Relaxed surfaces of ZrPt8 (I4/mmm)

Miller indices refer to the conventional cell with roughly a = 8.4 Å, c = 4.0 Å. A slab's termination, or an adsorbate's site, needn't be the most stable one. Unless it was free, the lattice is the bulk crystal's, which may come from another functional.

A (301) slab (40 Pt and 5 Zr atoms), relaxed in r2SCAN:
45
Lattice="8.4436 0 0 4.2218 7.2987 0 0 0 24.2082" pbc="T T F"
Pt 2.812 1.63 7.519
Pt 5.632 1.63 7.519
Pt 8.444 1.621 7.471
Zr 4.222 4.063 7.532
Pt 5.63 6.504 7.455
Pt 11.257 6.504 7.455
Pt 7.037 4.049 7.599
Pt 9.85 4.049 7.599
Pt 8.444 6.526 7.59
Zr 8.444 0.003 9.695
Pt 1.405 2.411 9.838
Pt 4.222 2.45 9.791
Pt 7.039 2.411 9.838
Pt 2.837 4.886 9.783
Pt 5.607 4.886 9.783
Pt 8.444 4.896 9.887
Pt 7.021 7.295 9.869
Pt 9.866 7.295 9.869
Pt 4.222 5.673 12.045
Pt 1.384 0.811 12.065
Pt 7.06 0.811 12.065
Pt 2.807 3.238 12.104
Pt 5.636 3.238 12.104
Zr 8.444 3.238 12.104
Pt 7.06 5.665 12.143
Pt 9.827 5.665 12.143
Pt 4.222 0.803 12.163
Pt 8.444 1.58 14.321
Pt 5.644 6.48 14.339
Pt 11.243 6.48 14.339
Pt 2.837 1.589 14.426
Pt 5.607 1.589 14.426
Pt 4.222 4.026 14.417
Pt 7.039 4.064 14.37
Pt 9.849 4.064 14.37
Zr 8.444 6.473 14.513
Pt 1.406 2.427 16.609
Pt 7.037 2.427 16.609
Pt 4.222 7.249 16.619
Zr 4.222 2.413 16.676
Pt 2.812 4.846 16.69
Pt 5.632 4.846 16.69
Pt 8.444 4.854 16.737
Pt 7.035 7.27 16.753
Pt 9.852 7.27 16.753

A (110) slab (24 Pt and 3 Zr atoms), relaxed in r2SCAN:
27
Lattice="3.9692 0 0 1.9846 5.9705 0 0 0 30.9064" pbc="T T F"
Pt 1.985 0 7.507
Pt 3.969 2.015 7.597
Pt 1.985 3.955 7.597
Zr 0 0 9.417
Pt 1.985 1.968 9.514
Pt 3.969 4.002 9.514
Pt 1.985 0 11.454
Pt 3.969 1.97 11.469
Pt 1.985 4 11.469
Pt 0 0 13.488
Pt 1.985 1.981 13.464
Pt 3.969 3.99 13.464
Zr 1.985 0 15.453
Pt 3.969 1.975 15.453
Pt 1.985 3.996 15.453
Pt 0 0 17.418
Pt 1.985 1.981 17.442
Pt 3.969 3.99 17.442
Pt 3.969 1.97 19.438
Pt 1.985 4 19.438
Pt 1.985 0 19.452
Pt 1.985 1.968 21.392
Pt 3.969 4.002 21.392
Zr 0 0 21.49
Pt 3.969 2.015 23.309
Pt 1.985 3.955 23.309
Pt 1.985 0 23.399

A (411) slab (48 Pt and 6 Zr atoms), relaxed in r2SCAN:
54
Lattice="8.4318 0 0 1.425 9.2205 0 0 0 25.3083" pbc="T T F"
Pt 4.218 2.114 7.607
Pt 6.966 2.229 7.58
Pt 1.47 2.22 7.694
Pt 4.236 9.086 8.139
Pt 7.051 9.074 8.097
Zr 1.422 9.201 8.172
Pt 2.793 6.835 8.706
Pt 5.616 6.843 8.763
Pt 8.47 6.856 8.805
Pt 1.395 4.538 9.22
Pt 4.221 4.485 9.167
Pt 7.018 4.523 9.319
Zr 5.623 2.129 9.878
Pt 8.411 2.18 9.941
Pt 2.831 2.122 9.979
Pt 2.815 8.983 10.54
Pt 8.456 9.024 10.538
Pt 5.66 8.997 10.614
Pt 1.436 6.628 11.185
Pt 4.226 6.595 11.154
Pt 7.026 6.642 11.213
Zr 2.818 4.288 11.657
Pt 5.607 4.27 11.698
Pt 8.459 4.326 11.763
Pt 1.415 1.934 12.336
Pt 4.222 1.947 12.313
Pt 7.031 1.943 12.311
Pt 1.435 8.775 12.972
Pt 4.251 8.766 12.997
Pt 7.059 8.762 12.995
Pt 2.823 6.383 13.545
Pt 5.674 6.439 13.61
Zr 8.464 6.421 13.652
Pt 1.414 4.081 14.123
Pt 4.256 4.067 14.095
Pt 7.056 4.114 14.155
Pt 5.621 1.712 14.694
Pt 2.826 1.685 14.77
Pt 8.467 1.726 14.768
Pt 8.45 8.587 15.329
Pt 2.871 8.529 15.368
Zr 5.659 8.58 15.43
Pt 4.264 6.186 15.989
Pt 1.455 6.171 16.088
Pt 7.061 6.224 16.142
Pt 2.812 3.853 16.504
Pt 5.665 3.866 16.546
Pt 8.488 3.874 16.602
Zr 1.428 1.508 17.137
Pt 4.231 1.635 17.212
Pt 7.046 1.623 17.169
Pt 1.38 8.489 17.615
Pt 4.316 8.48 17.728
Pt 7.064 8.595 17.701

A (211) slab (32 Pt and 4 Zr atoms), relaxed in r2SCAN:
36
Lattice="6.2917 0 0 -1.878 8.2199 0 0 0 25.045" pbc="T T F"
Pt 1.776 4.716 7.619
Pt 1.199 7.498 7.669
Pt 2.349 2.017 7.751
Pt 0.547 0.119 8.372
Pt -0.082 2.907 8.389
Zr -0.623 5.635 8.443
Pt 3.171 6.464 9.2
Pt 4.447 1.055 9.285
Pt 3.812 3.761 9.298
Pt 1.26 4.63 10.276
Pt 0.637 7.354 10.27
Pt 1.923 1.876 10.354
Pt 5.005 5.497 11.109
Zr 4.408 8.214 11.089
Pt -0.611 2.727 11.17
Pt 3.826 0.881 12.084
Pt 3.171 3.613 12.137
Pt 2.552 6.347 12.076
Pt -0.01 7.196 12.908
Pt 1.213 1.708 12.961
Pt 0.609 4.462 12.969
Pt 4.449 5.311 13.936
Pt 3.773 8.081 13.875
Zr 5.045 2.595 13.956
Pt 3.117 0.713 14.691
Pt 2.524 3.455 14.775
Pt 1.902 6.179 14.769
Pt -0.651 7.048 15.747
Pt 0.593 1.534 15.76
Pt -0.01 4.345 15.845
Zr 3.785 5.174 16.602
Pt 4.493 2.47 16.673
Pt 3.243 7.902 16.656
Pt 2.69 0.571 17.294
Pt 1.963 3.311 17.376
Pt 1.386 6.093 17.426

A (101) slab (24 Pt and 3 Zr atoms), relaxed in r2SCAN with the first 9 atoms held:
27
Lattice="6.2917 0 0 0.626 6.2605 0 0 0 24.5834" pbc="T T F"
Pt 3.158 0.946 11.092
Pt 1.255 3.048 11.092
Zr 5.666 5.127 11.092
Pt 0.629 0.57 12.285
Pt 5.04 2.683 12.296
Pt 3.171 4.748 12.296
Pt 4.414 0.178 13.48
Pt 2.532 2.292 13.491
Pt 0.616 4.374 13.48
Zr 6.88 6.226 7.62
Pt 4.309 2.062 7.702
Pt 2.481 4.082 7.702
Pt 6.231 3.765 8.528
Pt 4.366 5.825 8.528
Pt 1.802 1.631 8.61
Pt 5.665 1.298 9.896
Pt 1.855 5.508 9.896
Pt 3.811 3.449 9.982
Pt 6.275 1.914 14.618
Pt 2.529 6.054 14.618
Zr 4.417 3.997 14.677
Pt 6.399 5.791 15.948
Pt 3.869 1.612 16.051
Pt 1.989 3.69 16.051
Pt 1.375 1.245 16.823
Pt 5.73 3.336 16.905
Pt 3.889 5.37 16.905

A (001) slab (48 Pt and 6 Zr atoms), relaxed in r2SCAN:
54
Lattice="8.4436 0 0 0 8.4436 0 0 0 24.923" pbc="T T F"
Zr 0 0 7.534
Pt 2.827 2.827 7.511
Pt 5.617 2.827 7.511
Pt 2.827 5.617 7.511
Pt 5.617 5.617 7.511
Pt 2.825 0 7.621
Pt 5.618 0 7.621
Pt 0 2.825 7.621
Pt 0 5.618 7.621
Zr 4.222 4.222 9.402
Pt 1.391 1.391 9.458
Pt 4.222 1.446 9.524
Pt 7.052 1.391 9.458
Pt 1.446 4.222 9.524
Pt 6.997 4.222 9.524
Pt 4.222 6.997 9.524
Pt 1.391 7.052 9.458
Pt 7.052 7.052 9.458
Zr 0 0 11.456
Pt 2.798 0 11.462
Pt 5.645 0 11.462
Pt 0 2.798 11.462
Pt 2.834 2.834 11.485
Pt 5.609 2.834 11.485
Pt 0 5.645 11.462
Pt 2.834 5.609 11.485
Pt 5.609 5.609 11.485
Pt 1.388 1.388 13.438
Pt 7.056 1.388 13.438
Pt 1.388 7.056 13.438
Pt 7.056 7.056 13.438
Pt 4.222 1.424 13.461
Pt 1.424 4.222 13.461
Zr 4.222 4.222 13.467
Pt 7.02 4.222 13.461
Pt 4.222 7.02 13.461
Pt 2.776 0 15.399
Pt 5.668 0 15.399
Pt 0 2.776 15.399
Pt 0 5.668 15.399
Zr 0 0 15.521
Pt 2.831 2.831 15.465
Pt 5.613 2.831 15.465
Pt 2.831 5.613 15.465
Pt 5.613 5.613 15.465
Pt 4.222 1.397 17.302
Pt 1.397 4.222 17.302
Pt 7.047 4.222 17.302
Pt 4.222 7.047 17.302
Pt 1.395 1.395 17.412
Pt 7.049 1.395 17.412
Zr 4.222 4.222 17.389
Pt 1.395 7.049 17.412
Pt 7.049 7.049 17.412

A (101) slab (48 Pt and 6 Zr atoms), relaxed in r2SCAN:
54
Lattice="8.4436 0 0 0 9.33 0 0 0 25.7763" pbc="T T F"
Zr 0 0.031 7.726
Pt 2.845 0.076 7.8
Pt 5.598 0.076 7.8
Pt 1.365 2.223 8.602
Pt 7.079 2.223 8.602
Pt 2.833 6.832 8.743
Pt 5.611 6.832 8.743
Pt 4.222 2.224 8.754
Pt 0 6.937 8.803
Pt 0 4.307 9.731
Pt 2.822 4.303 9.751
Pt 5.621 4.303 9.751
Pt 1.415 8.923 9.994
Pt 7.028 8.923 9.994
Pt 4.222 8.911 10.093
Zr 0 1.777 10.962
Pt 2.798 1.72 11.101
Pt 5.646 1.72 11.101
Pt 1.432 6.3 11.112
Zr 4.222 6.324 11.074
Pt 7.012 6.3 11.112
Pt 1.396 3.82 12.235
Pt 7.047 3.82 12.235
Pt 4.222 3.825 12.26
Pt 0 8.483 12.288
Pt 2.836 8.412 12.386
Pt 5.607 8.412 12.386
Pt 1.386 1.319 13.39
Pt 7.058 1.319 13.39
Pt 4.222 1.248 13.488
Pt 0 5.905 13.517
Pt 2.826 5.911 13.541
Pt 5.618 5.911 13.541
Zr 0 3.407 14.702
Pt 2.79 3.431 14.664
Pt 5.654 3.431 14.664
Pt 1.424 8.011 14.675
Pt 7.019 8.011 14.675
Zr 4.222 7.954 14.814
Pt 0 0.82 15.684
Pt 2.807 0.808 15.782
Pt 5.637 0.808 15.782
Pt 1.399 5.427 16.025
Pt 4.222 5.424 16.046
Pt 7.044 5.427 16.025
Pt 4.222 2.794 16.974
Pt 1.389 2.899 17.034
Pt 7.055 2.899 17.034
Pt 0 7.507 17.023
Pt 2.857 7.508 17.174
Pt 5.586 7.508 17.174
Pt 1.377 0.324 17.976
Pt 7.067 0.324 17.976
Zr 4.222 0.369 18.05
